Relaxed point defects in CdGa4Sb4Se (Imm2)

Each is one defect in a periodic cell, named by the atoms that it adds and removes. Nearby atoms may have rearranged, and its site needn't be the most stable one. Unless it was free, the lattice is the bulk crystal's, which may come from another functional.

Ga in place of one Cd atom (Cd9Ga41Sb40Se10, charge +1), relaxed in r2SCAN:
100
Lattice="2.165 -10.8141 9.2331 8.6599 0 -12.3108 6.4949 10.8141 9.2331" pbc="T T T"
Ga 8.668 0.007 -12.199
Sb 8.664 -2.209 -7.695
Sb 8.672 2.215 -7.691
Ga 8.659 -4.407 -6.231
Cd 4.353 0.002 -6.014
Cd 8.67 0.004 -5.994
Sb 10.826 -4.272 -4.704
Sb 10.831 4.242 -4.706
Se 6.503 0.006 -4.355
Se 10.832 -0.014 -4.353
Ga 10.827 6.399 -3.163
Ga 10.836 -6.405 -3.117
Ga 6.508 -2.148 -3.055
Ga 6.516 2.165 -3.054
Ga 10.838 2.151 -3.052
Ga 10.829 -2.17 -3.045
Sb 8.654 -6.535 -1.627
Sb 12.997 -2.198 -1.55
Sb 12.988 6.535 -1.616
Sb 4.346 -2.208 -1.539
Sb 8.663 -2.202 -1.541
Sb 4.356 2.223 -1.532
Sb 8.674 2.212 -1.542
Sb 13.005 2.212 -1.547
Ga 4.338 -4.406 -0.082
Ga 8.663 -4.386 -0.071
Ga 13.004 -4.365 -0.06
Ga 8.667 4.408 -0.084
Ga 12.996 4.383 -0.056
Ga 8.712 -8.63 -0.005
Ga 13.033 8.644 -0.011
Cd 4.315 0.007 0.136
Cd 12.984 0.008 0.145
Cd 8.654 0.008 0.153
Sb 6.525 -8.627 1.498
Sb 6.493 -4.263 1.464
Sb 10.83 -4.242 1.462
Sb 15.171 4.237 1.478
Sb 6.5 4.266 1.452
Sb 10.821 4.267 1.466
Sb 10.848 8.637 1.489
Se 2.021 0.007 1.68
Se 6.472 0.001 1.788
Se 10.823 0.005 1.796
Se 15.16 0.005 1.787
Ga 6.506 -6.438 2.99
Ga 10.83 -6.398 3.004
Ga 6.5 6.428 2.992
Ga 10.833 6.45 2.983
Ga 2.128 -2.172 3.066
Ga 6.487 -2.152 3.094
Ga 10.814 -2.145 3.104
Ga 15.132 -2.12 3.117
Ga 15.144 2.129 3.122
Ga 2.141 2.185 3.072
Ga 6.497 2.16 3.088
Ga 10.82 2.161 3.096
Sb 4.327 -6.573 4.542
Sb 8.662 -6.559 4.532
Sb 8.657 6.592 4.538
Sb 12.987 6.575 4.529
Sb 4.303 -2.181 4.575
Sb 8.648 -2.196 4.604
Sb 12.978 -2.214 4.618
Sb 4.319 2.189 4.579
Sb 8.656 2.213 4.606
Sb 12.98 2.216 4.615
Ga 4.322 -4.383 6.05
Ga 8.662 -4.391 6.064
Ga 4.322 4.392 6.053
Ga 8.665 4.414 6.057
Ga 12.986 4.416 6.067
Ga 4.371 -8.678 6.192
Ga 8.689 8.696 6.191
Cd 4.332 0.005 6.306
Cd 8.679 0.009 6.305
Cd 13.018 0.004 6.288
Sb 10.826 -4.253 7.604
Sb 6.49 -4.23 7.59
Sb 6.494 4.28 7.586
Sb 10.823 4.26 7.6
Sb 2.18 -8.656 7.745
Sb 6.497 8.671 7.736
Se 15.308 0.006 7.836
Se 6.504 0.02 7.944
Se 10.859 0.006 7.941
Ga 6.505 -6.383 9.144
Ga 6.496 -2.14 9.247
Ga 10.831 -2.15 9.242
Ga 6.509 2.18 9.249
Ga 10.844 2.163 9.243
Ga 6.491 6.418 9.175
Sb 4.35 -6.524 10.697
Sb 8.664 -2.203 10.748
Sb 8.663 6.537 10.686
Sb 8.676 2.208 10.753
Ga 8.663 4.383 12.236
Cd 8.667 0.001 12.443
Sb 6.517 -4.235 13.788
Se 10.836 0.008 14.094

Se in place of one Sb atom (Cd10Ga40Sb39Se11, charge +1), relaxed in r2SCAN:
100
Lattice="2.165 -10.8141 9.2331 8.6599 0 -12.3108 6.4949 10.8141 9.2331" pbc="T T T"
Cd 8.66 -0.005 -12.175
Se 8.662 2.242 -7.754
Sb 8.647 -2.195 -7.734
Ga 8.65 -4.38 -6.227
Cd 4.323 -0.038 -5.991
Cd 8.657 0.001 -6.05
Sb 10.823 -4.25 -4.709
Sb 10.829 4.214 -4.718
Se 6.513 0.008 -4.379
Se 10.802 0.017 -4.383
Ga 10.819 -6.414 -3.18
Ga 10.807 6.399 -3.178
Ga 6.496 -2.155 -3.057
Ga 10.811 -2.152 -3.07
Ga 6.499 2.139 -3.037
Ga 10.836 2.148 -3.039
Sb 8.682 -6.552 -1.612
Sb 12.982 -2.201 -1.568
Sb 12.974 6.539 -1.633
Sb 4.325 -2.197 -1.544
Sb 8.657 -2.202 -1.549
Sb 4.322 2.185 -1.543
Sb 8.666 2.195 -1.538
Sb 13.006 2.196 -1.541
Ga 4.327 -4.399 -0.088
Ga 8.655 -4.39 -0.078
Ga 12.99 -4.384 -0.087
Ga 8.659 4.388 -0.078
Ga 12.978 4.39 -0.076
Ga 8.67 -8.637 0.039
Ga 12.964 8.642 0.014
Cd 4.305 -0.001 0.177
Cd 8.656 -0.008 0.164
Cd 12.991 -0.01 0.155
Sb 6.489 -4.257 1.454
Sb 10.825 -4.29 1.452
Sb 6.489 4.245 1.459
Sb 10.817 4.229 1.462
Sb 15.146 4.272 1.455
Sb 10.816 8.581 1.537
Sb 6.524 -8.621 1.574
Se 2.123 0.024 1.841
Se 6.481 -0.011 1.804
Se 10.823 -0.033 1.803
Se 15.155 0.005 1.797
Ga 10.823 -6.46 2.99
Ga 6.482 -6.406 3
Ga 6.5 6.41 2.992
Ga 10.824 6.387 3.008
Ga 2.172 -2.163 3.101
Ga 6.493 -2.166 3.106
Ga 10.824 -2.182 3.125
Ga 15.154 -2.151 3.099
Ga 6.47 2.148 3.099
Ga 10.812 2.132 3.109
Ga 2.157 2.182 3.116
Ga 15.148 2.165 3.099
Sb 4.318 -6.568 4.532
Sb 8.651 -6.605 4.519
Sb 8.659 6.551 4.539
Sb 4.329 -2.216 4.611
Sb 8.652 -2.227 4.616
Sb 12.997 -2.212 4.616
Sb 4.302 2.2 4.649
Sb 8.638 2.19 4.616
Sb 12.986 2.191 4.614
Sb 12.987 6.547 4.552
Ga 4.332 -4.41 6.071
Ga 8.671 -4.427 6.069
Ga 4.341 4.417 6.075
Ga 8.658 4.388 6.074
Ga 12.985 4.374 6.089
Ga 4.328 -8.665 6.174
Ga 8.658 8.649 6.183
Cd 4.338 -0.027 6.323
Cd 8.669 -0.015 6.31
Cd 13.012 -0.001 6.325
Sb 6.493 -4.281 7.611
Sb 10.824 -4.271 7.612
Sb 6.497 4.248 7.614
Sb 10.822 4.246 7.617
Sb 2.161 -8.611 7.682
Sb 6.49 8.597 7.686
Se 6.502 -0.012 7.954
Se 10.838 -0.011 7.956
Se 15.191 0.021 7.991
Ga 6.495 -6.442 9.159
Ga 6.5 -2.171 9.249
Ga 6.489 6.409 9.154
Ga 10.82 -2.169 9.256
Ga 6.513 2.148 9.254
Ga 10.855 2.146 9.254
Sb 4.3 -6.549 10.693
Sb 8.657 6.562 10.684
Sb 8.657 -2.214 10.762
Sb 8.682 2.202 10.768
Ga 8.652 4.4 12.227
Cd 8.66 -0.006 12.461
Sb 6.495 -4.248 13.759
Se 10.821 -0.011 14.112

Sb in place of one Se atom (Cd10Ga40Sb41Se9, charge -1), relaxed in r2SCAN:
100
Lattice="2.165 -10.8141 9.2331 8.6599 0 -12.3108 6.4949 10.8141 9.2331" pbc="T T T"
Cd 8.653 -0.001 -12.158
Sb 8.658 -2.222 -7.694
Sb 8.658 2.177 -7.696
Ga 8.654 -4.415 -6.231
Cd 4.336 0.018 -6.002
Cd 8.663 -0.018 -5.993
Sb 10.815 -4.254 -4.687
Sb 10.817 4.238 -4.69
Se 6.493 -0.003 -4.353
Se 10.827 -0.006 -4.352
Ga 10.825 -6.412 -3.144
Ga 6.488 -2.178 -3.074
Ga 6.487 2.176 -3.078
Ga 10.842 6.393 -3.135
Ga 10.82 -2.157 -3.034
Ga 10.834 2.149 -3.037
Sb 8.663 -6.54 -1.6
Sb 4.325 -2.209 -1.553
Sb 8.63 -2.202 -1.561
Sb 13.013 -2.209 -1.566
Sb 8.634 2.206 -1.569
Sb 13.022 2.2 -1.559
Sb 12.991 6.544 -1.588
Sb 4.332 2.203 -1.545
Ga 4.326 -4.395 -0.076
Ga 8.678 -4.377 -0.065
Ga 12.978 -4.388 -0.074
Ga 8.665 4.389 -0.082
Ga 12.981 4.378 -0.063
Ga 8.662 -8.656 0.021
Ga 12.987 8.66 0.031
Cd 8.589 0.008 0.14
Cd 13.062 -0.004 0.14
Cd 4.307 -0.004 0.151
Sb 6.494 -8.596 1.53
Sb 10.829 -4.274 1.49
Sb 6.492 -4.235 1.453
Sb 6.497 4.249 1.46
Sb 15.153 4.237 1.463
Sb 10.814 4.272 1.474
Sb 10.816 8.636 1.525
Sb 10.826 0.001 1.714
Se 2.15 -0.005 1.806
Se 6.432 0.003 1.817
Se 15.218 -0.005 1.814
Ga 6.484 -6.396 2.984
Ga 10.826 -6.441 2.988
Ga 6.49 6.417 2.994
Ga 10.812 6.438 2.971
Ga 2.165 -2.16 3.111
Ga 6.499 -2.153 3.12
Ga 10.824 -2.17 3.119
Ga 15.141 -2.159 3.121
Ga 15.15 2.149 3.12
Ga 2.167 2.154 3.112
Ga 6.508 2.162 3.12
Ga 10.828 2.181 3.115
Sb 4.323 -6.56 4.532
Sb 8.647 -6.559 4.508
Sb 8.658 6.577 4.528
Sb 12.969 6.552 4.517
Sb 4.326 -2.213 4.621
Sb 8.662 -2.239 4.63
Sb 12.981 -2.248 4.635
Sb 4.332 2.213 4.621
Sb 8.668 2.247 4.634
Sb 12.986 2.236 4.633
Ga 4.32 -4.406 6.084
Ga 8.649 -4.42 6.08
Ga 4.318 4.409 6.08
Ga 8.643 4.428 6.086
Ga 13.005 4.413 6.092
Ga 4.329 -8.648 6.187
Ga 8.65 8.659 6.186
Cd 4.332 0.002 6.311
Cd 8.66 0.004 6.276
Cd 12.986 -0.005 6.28
Sb 6.493 -4.282 7.612
Sb 10.822 -4.263 7.613
Sb 6.488 4.279 7.611
Sb 10.821 4.265 7.61
Sb 2.165 -8.603 7.7
Sb 6.487 8.601 7.697
Se 6.502 -0.002 7.949
Se 10.82 0.006 7.945
Se 15.146 -0.001 7.951
Ga 6.491 -6.425 9.167
Ga 6.498 -2.176 9.235
Ga 10.82 -2.152 9.245
Ga 6.503 2.174 9.233
Ga 6.483 6.417 9.173
Ga 10.826 2.163 9.251
Sb 4.327 -6.562 10.705
Sb 8.655 6.56 10.697
Sb 8.657 -2.207 10.755
Sb 8.66 2.207 10.759
Ga 8.651 4.396 12.233
Cd 8.686 0 12.457
Sb 6.49 -4.248 13.77
Se 10.838 0.006 14.119
